Relaxed structures from a DFT study of HBr adsorbed on α-cristobalite SiO2(101) with 4.9 single silanols per nm²

They can include metastable forms and reference structures, such as a clean host or a free molecule. Learned potentials proposed many of the starting structures, and made any amorphous part.

A slab (BrH17O64Si32), relaxed in r2SCAN+rVV10 with the first 40 atoms held:
114
Lattice="12.8567 0 0 -2.0524 12.6918 0 0 0 25" pbc="T T F"
H 7.08 2.814 5
H 3.353 5.987 5
H -0.375 9.16 5
H 8.755 12.333 5
H 1.73 0.184 5.474
H 10.859 3.357 5.474
H 7.132 6.53 5.474
H 3.405 9.703 5.474
O 5.86 1.102 6.332
O 2.133 4.275 6.332
O 11.262 7.448 6.332
O 7.535 10.621 6.332
Si 6.589 2.542 6.355
Si 2.862 5.715 6.355
Si -0.866 8.888 6.355
Si 8.264 12.061 6.355
Si 2.254 0.294 6.843
O 9.267 0.518 6.773
Si 11.383 3.467 6.843
O 5.539 3.691 6.773
Si 7.656 6.64 6.843
O 1.812 6.864 6.773
Si 3.929 9.813 6.843
O 10.941 10.037 6.773
O 0 2.816 6.898
O 9.129 5.989 6.898
O 5.402 9.162 6.898
O 1.675 12.335 6.898
Si 5.232 0.017 7.345
O 2.383 1.84 7.29
Si 1.505 3.19 7.345
O 11.512 5.013 7.29
Si 10.634 6.363 7.345
O 7.785 8.186 7.29
Si 6.907 9.536 7.345
O 4.058 11.358 7.29
O 7.806 2.577 7.414
O 4.078 5.75 7.414
O 0.351 8.923 7.414
O 9.48 12.096 7.414
Si 9.098 1.716 7.848
Si 5.381 4.893 7.85
O 10.408 2.665 7.867
O 6.681 5.85 7.864
Si 1.652 8.067 7.855
O 2.954 9.021 7.863
Si 10.779 11.238 7.856
O -0.775 12.194 7.863
O 5.275 0.667 8.817
O 10.663 7.002 8.824
O 6.94 10.184 8.819
O 1.507 3.781 8.854
O 8.822 1.131 9.324
O 5.206 4.32 9.351
O 1.476 7.511 9.363
O 10.595 10.675 9.36
O 9.275 5.291 10.245
O 5.514 8.488 10.216
O 1.766 11.672 10.199
Si 4.612 0.39 10.251
Si 0.88 3.564 10.327
Si 10.017 6.73 10.274
Si 6.281 9.914 10.26
O 0.088 2.159 10.383
O 3.586 1.592 10.595
O 8.973 7.913 10.62
O 5.242 11.098 10.609
O -0.095 4.797 10.681
Si 9.373 1.287 10.836
O 10.835 0.616 10.91
Si 5.72 4.527 10.874
Si 1.969 7.722 10.894
Si 11.069 10.864 10.9
O 7.187 3.91 11.105
O 3.44 7.106 11.126
O -0.302 10.272 11.119
O 9.541 2.843 11.235
O 5.817 6.086 11.268
O 2.082 9.287 11.286
O -1.692 12.419 11.327
O 5.761 0.407 11.384
Si 12.305 1.063 11.401
O 2.075 3.568 11.432
Si 8.744 4.239 11.368
O 11.183 6.775 11.391
Si 4.99 7.468 11.368
O 7.444 9.931 11.383
Si 1.239 10.66 11.358
Si 3.421 2.73 11.723
O 8.353 0.517 11.83
O 4.673 3.732 11.822
Si -0.344 5.95 11.797
Si 8.755 9.057 11.75
O 10.039 10.034 11.832
Si 5.021 12.225 11.753
O 0.928 6.946 11.854
O 8.967 4.896 12.84
O 5.217 8.166 12.823
O 1.452 11.411 12.797
O 12.14 1.637 12.895
H 3.259 1.007 13.188
O 3.245 1.976 13.182
H 9.855 4.814 13.212
O -0.702 5.319 13.245
H 6.119 8.117 13.171
O 8.382 8.363 13.176
H 2.344 11.345 13.166
O 4.651 11.513 13.169
H 5.02 10.64 13.34
H 8.823 7.539 13.404
H -0.013 1.984 13.455
H -0.046 4.791 13.722
H 2.289 2.61 14.23
Br 1.273 3.226 15.142

A slab (BrH17O64Si32), relaxed in r2SCAN+rVV10 with the first 40 atoms held:
114
Lattice="12.8567 0 0 -2.0524 12.6918 0 0 0 25" pbc="T T F"
H 7.08 2.814 5
H 3.353 5.987 5
H -0.375 9.16 5
H 8.755 12.333 5
H 1.73 0.184 5.474
H 10.859 3.357 5.474
H 7.132 6.53 5.474
H 3.405 9.703 5.474
O 5.86 1.102 6.332
O 2.133 4.275 6.332
O 11.262 7.448 6.332
O 7.535 10.621 6.332
Si 6.589 2.542 6.355
Si 2.862 5.715 6.355
Si -0.866 8.888 6.355
Si 8.264 12.061 6.355
Si 2.254 0.294 6.843
O 9.267 0.518 6.773
Si 11.383 3.467 6.843
O 5.539 3.691 6.773
Si 7.656 6.64 6.843
O 1.812 6.864 6.773
Si 3.929 9.813 6.843
O 10.941 10.037 6.773
O 0 2.816 6.898
O 9.129 5.989 6.898
O 5.402 9.162 6.898
O 1.675 12.335 6.898
Si 5.232 0.017 7.345
O 2.383 1.84 7.29
Si 1.505 3.19 7.345
O 11.512 5.013 7.29
Si 10.634 6.363 7.345
O 7.785 8.186 7.29
Si 6.907 9.536 7.345
O 4.058 11.358 7.29
O 7.806 2.577 7.414
O 4.078 5.75 7.414
O 0.351 8.923 7.414
O 9.48 12.096 7.414
Si 9.108 1.721 7.848
O 10.408 2.678 7.862
Si 5.378 4.89 7.851
O 6.678 5.849 7.863
Si 1.65 8.065 7.854
O 2.953 9.02 7.864
Si 10.777 11.237 7.851
O -0.775 12.19 7.864
O 5.257 0.637 8.834
O 1.529 3.836 8.823
O 10.659 7.017 8.818
O 6.904 10.172 8.83
O 8.94 1.145 9.346
O 5.196 4.298 9.344
O 10.548 10.663 9.342
O 1.464 7.492 9.354
O 0.1 2.165 10.247
O 9.165 5.379 10.215
Si 4.585 0.415 10.281
Si 0.866 3.591 10.268
Si 9.973 6.781 10.252
O 5.443 8.569 10.307
Si 6.246 9.978 10.287
O 1.709 11.714 10.275
O 3.59 1.651 10.589
O -0.161 4.793 10.601
O 8.965 7.998 10.584
O 5.262 11.208 10.626
Si 9.426 1.396 10.87
Si 5.671 4.527 10.876
Si 1.919 7.705 10.895
Si 11.057 10.857 10.867
O -0.336 10.213 11.044
O 10.885 0.77 11.145
O 7.143 3.924 11.14
O 9.551 2.97 11.208
O 5.785 6.105 11.203
O 3.389 7.089 11.156
O -1.658 12.421 11.247
O 2.041 9.269 11.273
O 5.736 0.43 11.418
Si 12.441 1.118 11.38
O 2.027 3.622 11.395
Si 8.688 4.324 11.357
O 11.127 6.777 11.386
Si 4.936 7.462 11.376
O 7.423 9.988 11.398
Si 1.188 10.638 11.373
Si 3.352 2.76 11.746
Si -0.406 5.918 11.742
Si 8.734 9.107 11.742
O 8.357 0.66 11.829
O 4.617 3.765 11.838
O 0.861 6.918 11.833
O 10.014 10.09 11.843
Si 5.047 12.335 11.78
O -0.177 1.783 12.848
O 8.924 5 12.821
O 1.36 11.334 12.829
O 5.148 8.044 12.893
O 8.36 8.374 13.149
H 0.732 1.747 13.178
O 3.005 2.026 13.157
H 9.831 4.959 13.155
O -0.771 5.203 13.159
H 6.061 8.166 13.191
O 4.825 11.671 13.239
H 3.435 1.183 13.34
H 8.745 7.509 13.323
H -0.342 4.366 13.366
H 1.796 10.802 13.512
H 5.593 11.515 13.791
H 3.851 8.637 13.96
Br 2.769 8.976 14.87

A slab (BrH17O64Si32), relaxed in r2SCAN+rVV10 with the first 40 atoms held:
114
Lattice="12.8567 0 0 -2.0524 12.6918 0 0 0 25" pbc="T T F"
H 7.08 2.814 5
H 3.353 5.987 5
H -0.375 9.16 5
H 8.755 12.333 5
H 1.73 0.184 5.474
H 10.859 3.357 5.474
H 7.132 6.53 5.474
H 3.405 9.703 5.474
O 5.86 1.102 6.332
O 2.133 4.275 6.332
O 11.262 7.448 6.332
O 7.535 10.621 6.332
Si 6.589 2.542 6.355
Si 2.862 5.715 6.355
Si -0.866 8.888 6.355
Si 8.264 12.061 6.355
Si 2.254 0.294 6.843
O 9.267 0.518 6.773
Si 11.383 3.467 6.843
O 5.539 3.691 6.773
Si 7.656 6.64 6.843
O 1.812 6.864 6.773
Si 3.929 9.813 6.843
O 10.941 10.037 6.773
O 0 2.816 6.898
O 9.129 5.989 6.898
O 5.402 9.162 6.898
O 1.675 12.335 6.898
Si 5.232 0.017 7.345
O 2.383 1.84 7.29
Si 1.505 3.19 7.345
O 11.512 5.013 7.29
Si 10.634 6.363 7.345
O 7.785 8.186 7.29
Si 6.907 9.536 7.345
O 4.058 11.358 7.29
O 7.806 2.577 7.414
O 4.078 5.75 7.414
O 0.351 8.923 7.414
O 9.48 12.096 7.414
Si 9.108 1.721 7.848
O 10.408 2.676 7.864
Si 5.378 4.891 7.851
O 6.679 5.848 7.863
Si 1.65 8.064 7.853
O 2.952 9.02 7.863
Si 10.78 11.237 7.854
O -0.775 12.194 7.863
O 5.25 0.659 8.823
O 1.52 3.831 8.824
O 10.663 7.017 8.816
O 6.898 10.173 8.83
O 5.191 4.298 9.342
O 1.455 7.486 9.348
O 8.935 1.151 9.351
O 10.588 10.664 9.352
O 9.164 5.385 10.214
Si 9.97 6.791 10.248
Si 4.572 0.428 10.264
O 0.055 2.188 10.256
Si 0.845 3.603 10.266
O 5.438 8.564 10.306
Si 6.245 9.966 10.291
O 1.733 11.705 10.253
O 3.559 1.644 10.587
O -0.169 4.816 10.593
O 8.965 8.01 10.567
O 5.263 11.204 10.634
Si 9.403 1.407 10.877
Si 5.659 4.535 10.875
Si 1.927 7.701 10.885
Si 11.062 10.875 10.889
O 7.131 3.929 11.14
O 3.391 7.076 11.133
O -0.322 10.272 11.134
O 10.856 0.779 11.192
O 9.527 2.976 11.224
O 5.779 6.107 11.207
O 2.053 9.269 11.245
O -1.683 12.445 11.252
O 5.73 0.46 11.392
Si 12.418 1.139 11.396
O 2.005 3.623 11.394
Si 8.672 4.341 11.358
O 11.121 6.793 11.384
Si 4.932 7.47 11.4
O 7.426 9.984 11.396
Si 1.225 10.646 11.379
Si 3.332 2.763 11.739
Si -0.41 5.938 11.74
Si 8.737 9.102 11.746
O 8.346 0.648 11.844
O 4.604 3.759 11.827
O 0.86 6.933 11.832
O 10.012 10.096 11.84
Si 5.019 12.335 11.771
O 8.908 5.027 12.818
O 1.45 11.311 12.849
O -0.197 1.802 12.863
O 5.119 8.053 12.899
O 8.403 8.334 13.14
H 0.709 1.761 13.197
O 2.98 2.04 13.156
H 9.816 4.99 13.152
O -0.775 5.219 13.155
H 8.71 7.424 13.23
H 6.025 8.154 13.217
H 2.326 11.196 13.238
O 4.698 11.695 13.225
H 3.422 1.21 13.36
H -0.339 4.387 13.366
H 7.838 12.5 13.393
H 5.43 11.364 13.758
Br 7.926 11.649 14.533

A slab (BrH17O64Si32), relaxed in r2SCAN+rVV10 with the first 40 atoms held:
114
Lattice="12.8567 0 0 -2.0524 12.6918 0 0 0 25" pbc="T T F"
H 7.08 2.814 5
H 3.353 5.987 5
H -0.375 9.16 5
H 8.755 12.333 5
H 1.73 0.184 5.474
H 10.859 3.357 5.474
H 7.132 6.53 5.474
H 3.405 9.703 5.474
O 5.86 1.102 6.332
O 2.133 4.275 6.332
O 11.262 7.448 6.332
O 7.535 10.621 6.332
Si 6.589 2.542 6.355
Si 2.862 5.715 6.355
Si -0.866 8.888 6.355
Si 8.264 12.061 6.355
Si 2.254 0.294 6.843
O 9.267 0.518 6.773
Si 11.383 3.467 6.843
O 5.539 3.691 6.773
Si 7.656 6.64 6.843
O 1.812 6.864 6.773
Si 3.929 9.813 6.843
O 10.941 10.037 6.773
O 0 2.816 6.898
O 9.129 5.989 6.898
O 5.402 9.162 6.898
O 1.675 12.335 6.898
Si 5.232 0.017 7.345
O 2.383 1.84 7.29
Si 1.505 3.19 7.345
O 11.512 5.013 7.29
Si 10.634 6.363 7.345
O 7.785 8.186 7.29
Si 6.907 9.536 7.345
O 4.058 11.358 7.29
O 7.806 2.577 7.414
O 4.078 5.75 7.414
O 0.351 8.923 7.414
O 9.48 12.096 7.414
Si 1.654 8.067 7.848
Si 9.105 1.719 7.854
O 10.408 2.674 7.864
Si 5.375 4.891 7.851
O 6.68 5.844 7.864
O 2.953 9.024 7.862
Si 10.78 11.236 7.851
O -0.777 12.195 7.863
O 5.257 0.671 8.818
O 1.502 3.825 8.83
O 10.659 6.983 8.834
O 6.93 10.181 8.823
O 5.146 4.317 9.342
O 1.486 7.492 9.346
O 10.599 10.644 9.343
O 8.921 1.147 9.355
O 5.5 8.512 10.249
O 1.71 11.726 10.215
Si 4.57 0.436 10.252
O 0.039 2.225 10.308
Si 0.843 3.634 10.287
O 9.16 5.372 10.276
Si 9.987 6.763 10.282
Si 6.268 9.938 10.27
O 3.563 1.653 10.583
O -0.141 4.864 10.625
O 8.993 8 10.588
O 5.241 11.14 10.603
Si 9.374 1.361 10.897
Si 5.654 4.511 10.868
Si 1.972 7.743 10.87
Si 11.074 10.874 10.875
O 7.118 3.866 11.045
O 3.43 7.116 11.147
O -0.312 10.271 11.141
O 10.845 0.746 11.161
O 5.796 6.075 11.247
O 2.097 9.317 11.208
O -1.669 12.452 11.2
O 9.496 2.926 11.273
O 5.724 0.433 11.385
Si 12.393 1.117 11.378
O 2.02 3.643 11.398
Si 8.641 4.294 11.374
O 11.136 6.777 11.419
Si 4.985 7.464 11.382
O 7.429 9.969 11.397
Si 1.234 10.671 11.357
Si 3.331 2.761 11.741
Si 8.754 9.107 11.746
Si 4.996 12.267 11.743
O 8.316 0.575 11.832
O 4.611 3.744 11.843
Si -0.355 5.991 11.779
O 0.902 7.009 11.828
O 10.019 10.114 11.838
O 8.813 4.99 12.83
O 5.225 8.127 12.85
O 1.471 11.347 12.821
O -0.248 1.697 12.894
O 2.957 2.028 13.148
H 0.666 1.813 13.193
O -0.576 5.328 13.239
H 6.134 8.089 13.18
O 8.411 8.373 13.158
H 2.378 11.305 13.155
O 4.632 11.556 13.162
H 3.345 1.163 13.322
H 8.84 7.529 13.338
H 5.07 10.727 13.378
H 9.245 4.456 13.513
H 0.193 5.162 13.786
H 11.315 2.292 13.961
Br 10.229 2.63 14.867
